Relaxed point defects in Fe8GaGe2 (Immm)

Each is one defect in a periodic cell, named by the atoms that it adds and removes. Nearby atoms may have rearranged, and its site needn't be the most stable one. Unless it was free, the lattice is the bulk crystal's, which may come from another functional.

One Fe vacancy (Fe63Ga8Ge16, net moment 158.1 μB), relaxed in r2SCAN:
87
Lattice="7.4584 7.1038 0 14.9168 0 0 0 0 -10.6627" pbc="T T T"
Fe 7.458 1.901 -10.655
Ga 13.06 7.09 -10.652
Ga 16.774 7.09 -10.652
Fe 7.458 5.206 -10.65
Fe 11.188 5.191 -10.65
Fe 14.917 5.167 -10.635
Fe 18.645 5.191 -10.65
Fe 3.733 0.011 -8.941
Fe 11.184 0.011 -8.941
Fe 14.917 0.085 -8.948
Fe 13.033 1.839 -8.94
Fe 16.801 1.839 -8.94
Fe 5.597 1.853 -8.905
Fe 9.32 1.853 -8.905
Fe 13.055 5.217 -8.896
Fe 16.779 5.217 -8.896
Fe 5.596 5.273 -8.901
Fe 9.321 5.273 -8.901
Fe 14.917 7.08 -8.932
Ge 3.733 3.544 -8.816
Ge 11.184 3.544 -8.816
Ge 14.917 3.465 -8.789
Ge 7.458 3.559 -8.825
Ge 1.815 0.079 -7.166
Ge 13.102 0.079 -7.166
Ge 13.06 7.093 -7.158
Ge 16.774 7.093 -7.158
Fe 3.732 1.688 -7.055
Fe 7.458 1.696 -7.079
Fe 11.185 1.688 -7.055
Fe 5.597 3.566 -7.051
Fe 9.32 3.566 -7.051
Fe 11.164 5.434 -7.084
Fe 14.917 5.35 -7.072
Fe 18.67 5.434 -7.084
Fe 7.458 5.459 -7.101
Fe 13.07 3.499 -7.036
Fe 16.764 3.499 -7.036
Fe 9.306 5.502 -5.355
Fe 20.528 5.502 -5.355
Fe 1.87 1.665 -5.29
Fe 5.609 1.65 -5.332
Fe 9.308 1.65 -5.332
Fe 13.047 1.665 -5.29
Ga 14.917 3.484 -5.332
Ga 7.458 3.576 -5.343
Ga 11.173 3.567 -5.34
Ga 18.66 3.567 -5.34
Fe 13.051 5.433 -5.346
Fe 16.782 5.433 -5.346
Fe 3.748 1.696 -3.591
Fe 7.458 1.696 -3.592
Fe 11.169 1.696 -3.591
Fe 5.604 3.57 -3.619
Fe 9.312 3.57 -3.619
Fe 13.044 3.558 -3.617
Fe 16.79 3.558 -3.617
Fe 7.458 5.424 -3.586
Fe 11.173 5.418 -3.602
Fe 14.917 5.401 -3.61
Fe 18.661 5.418 -3.602
Ge 1.86 0.01 -3.485
Ge 13.057 0.01 -3.485
Fe 14.917 1.713 -3.524
Ge 13.058 7.09 -3.509
Ge 16.776 7.09 -3.509
Fe 5.615 1.852 -1.753
Fe 9.302 1.852 -1.753
Ge 3.744 3.561 -1.843
Ge 7.458 3.56 -1.828
Ge 11.173 3.561 -1.843
Ge 14.917 3.575 -1.835
Fe 13.034 1.871 -1.742
Fe 16.8 1.871 -1.742
Fe 13.048 5.245 -1.742
Fe 16.785 5.245 -1.742
Fe 5.595 5.255 -1.735
Fe 9.322 5.255 -1.735
Fe 7.458 7.101 -1.702
Fe 11.204 7.101 -1.719
Fe 14.917 7.081 -1.718
Fe 18.63 7.101 -1.719
Ga 1.875 0.008 -0.01
Ga 13.042 0.008 -0.01
Fe 3.763 1.919 -0.011
Fe 11.154 1.919 -0.011
Fe 14.917 1.93 -0.028

One Ga vacancy (Fe64Ga7Ge16, net moment 161.6 μB), relaxed in r2SCAN:
87
Lattice="7.4584 7.1038 0 14.9168 0 0 0 0 -10.6627" pbc="T T T"
Ga 1.866 0.034 -10.661
Fe 7.471 1.874 -10.659
Fe 7.471 5.229 -10.659
Ga 16.783 7.069 -10.661
Fe 3.739 0.004 -8.953
Fe 18.656 7.099 -8.953
Fe 14.92 0.047 -8.935
Fe 5.599 1.849 -8.935
Fe 9.331 1.85 -8.932
Fe 13.072 1.868 -8.901
Fe 16.775 1.863 -8.894
Fe 13.072 5.236 -8.901
Fe 16.775 5.24 -8.894
Fe 5.599 5.255 -8.935
Fe 9.331 5.253 -8.932
Fe 14.92 7.057 -8.935
Ge 3.732 3.552 -8.827
Ge 7.462 3.552 -8.85
Ge 11.202 3.552 -8.824
Ge 14.923 3.552 -8.792
Ge 1.868 0 -7.175
Ge 9.326 0 -7.175
Ge 13.057 0.001 -7.168
Ge 13.057 7.103 -7.168
Fe 3.748 1.7 -7.07
Fe 7.458 1.696 -7.091
Fe 11.18 1.69 -7.08
Fe 5.599 3.552 -7.053
Fe 9.321 3.552 -7.062
Fe 7.458 5.407 -7.091
Fe 11.18 5.413 -7.08
Fe 18.665 5.404 -7.07
Fe 14.917 1.73 -6.979
Fe 13.06 3.552 -6.994
Fe 16.808 3.552 -7.031
Fe 14.917 5.374 -6.979
Fe 5.609 1.647 -5.327
Fe 9.314 1.636 -5.333
Fe 13.016 1.633 -5.323
Fe 1.913 1.651 -5.337
Ga 7.462 3.552 -5.325
Ga 11.16 3.552 -5.327
Fe 15.028 3.552 -5.254
Ga 18.616 3.552 -5.292
Fe 9.314 5.467 -5.333
Fe 13.016 5.471 -5.323
Fe 16.83 5.453 -5.337
Fe 20.525 5.456 -5.327
Fe 14.929 1.685 -3.657
Fe 13.07 3.552 -3.675
Fe 14.929 5.418 -3.657
Fe 3.747 1.722 -3.562
Fe 7.473 1.688 -3.568
Fe 11.174 1.674 -3.581
Fe 5.587 3.552 -3.602
Fe 9.323 3.552 -3.6
Fe 7.473 5.416 -3.568
Fe 11.174 5.429 -3.581
Fe 18.664 5.381 -3.562
Ge 1.878 0.025 -3.499
Ge 5.597 0.013 -3.488
Ge 16.795 7.079 -3.499
Ge 20.514 7.091 -3.488
Ge 11.205 3.552 -1.851
Ge 14.929 3.552 -1.948
Fe 13.069 1.864 -1.787
Fe 16.777 1.946 -1.822
Ge 3.742 3.552 -1.837
Ge 7.472 3.552 -1.814
Fe 13.069 5.24 -1.787
Fe 16.777 5.158 -1.822
Fe 3.724 0.024 -1.712
Fe 14.94 0.036 -1.721
Fe 9.332 1.845 -1.731
Fe 5.612 1.856 -1.722
Fe 5.612 5.248 -1.722
Fe 9.332 5.258 -1.731
Fe 14.94 7.068 -1.721
Fe 18.641 7.08 -1.712
Ga 13.067 0.027 -0.006
Fe 3.725 1.913 -0.003
Fe 11.206 1.905 -0.005
Fe 14.922 1.963 -0.023
Fe 14.922 5.141 -0.023
Fe 11.206 5.198 -0.005
Fe 18.642 5.19 -0.003
Ga 13.067 7.076 -0.006

One Ge vacancy (Fe64Ga8Ge15, net moment 161.8 μB), relaxed in r2SCAN:
87
Lattice="7.4584 7.1038 0 14.9168 0 0 0 0 -10.6627" pbc="T T T"
Fe 3.728 1.924 -10.661
Fe 14.917 1.924 -10.661
Fe 7.495 1.951 -10.656
Fe 11.151 1.951 -10.656
Ga 16.781 7.1 -10.66
Fe 7.464 0.007 -8.961
Fe 11.181 0.007 -8.961
Fe 5.651 1.907 -8.953
Fe 12.995 1.907 -8.953
Fe 3.742 0.05 -8.922
Fe 14.903 0.05 -8.922
Fe 9.323 1.892 -8.917
Fe 16.781 5.226 -8.901
Fe 5.603 5.282 -8.932
Fe 13.043 5.282 -8.932
Fe 1.864 1.745 -8.837
Ge 3.722 3.536 -8.823
Ge 14.923 3.536 -8.823
Ge 7.509 3.652 -8.818
Ge 11.136 3.652 -8.818
Fe 9.323 5.456 -8.769
Ge 5.617 0.025 -7.168
Ge 9.323 0.006 -7.166
Ge 13.028 0.025 -7.168
Fe 3.784 1.715 -7.071
Fe 7.474 1.73 -7.114
Fe 11.171 1.73 -7.114
Fe 14.862 1.715 -7.071
Fe 5.626 3.605 -7.075
Fe 13.02 3.605 -7.075
Fe 14.923 5.404 -7.1
Fe 18.639 5.404 -7.1
Fe 16.781 3.392 -7.006
Fe 9.323 3.601 -7.032
Fe 7.507 5.54 -6.988
Fe 11.138 5.54 -6.988
Fe 1.864 0.222 -6.752
Ga 3.756 3.569 -5.354
Ga 14.889 3.569 -5.354
Fe 5.643 1.671 -5.348
Fe 9.323 1.664 -5.341
Fe 13.002 1.671 -5.348
Ga 7.452 3.567 -5.323
Ga 11.194 3.567 -5.323
Fe 9.323 5.378 -5.274
Fe 16.781 5.411 -5.346
Fe 13.082 5.483 -5.325
Fe 20.48 5.483 -5.325
Ge 1.864 0.117 -3.721
Fe 3.75 1.709 -3.665
Fe 14.895 1.709 -3.665
Fe 16.781 3.451 -3.679
Fe 7.477 1.717 -3.567
Fe 11.168 1.717 -3.567
Fe 9.323 3.539 -3.601
Fe 5.587 3.553 -3.604
Fe 13.058 3.553 -3.604
Fe 14.934 5.402 -3.576
Fe 18.628 5.402 -3.576
Fe 7.439 5.472 -3.62
Fe 11.206 5.472 -3.62
Ge 5.629 0.037 -3.5
Ge 9.323 0.004 -3.509
Ge 13.016 0.037 -3.5
Fe 9.323 5.356 -1.86
Fe 3.73 0.067 -1.768
Fe 14.915 0.067 -1.768
Fe 16.781 1.818 -1.801
Ge 3.718 3.527 -1.849
Ge 14.927 3.527 -1.849
Ge 7.48 3.607 -1.84
Ge 11.165 3.607 -1.84
Fe 16.781 5.232 -1.759
Fe 5.595 5.267 -1.751
Fe 13.05 5.267 -1.751
Fe 7.468 0.01 -1.708
Fe 11.177 0.01 -1.708
Fe 5.629 1.89 -1.712
Fe 9.323 1.875 -1.734
Fe 13.016 1.89 -1.712
Ga 1.864 0.027 -0.017
Ga 5.587 0.02 -0.011
Ga 13.059 0.02 -0.011
Fe 14.92 5.182 -0.006
Fe 18.642 5.182 -0.006
Fe 7.5 5.253 -0.018
Fe 11.146 5.253 -0.018
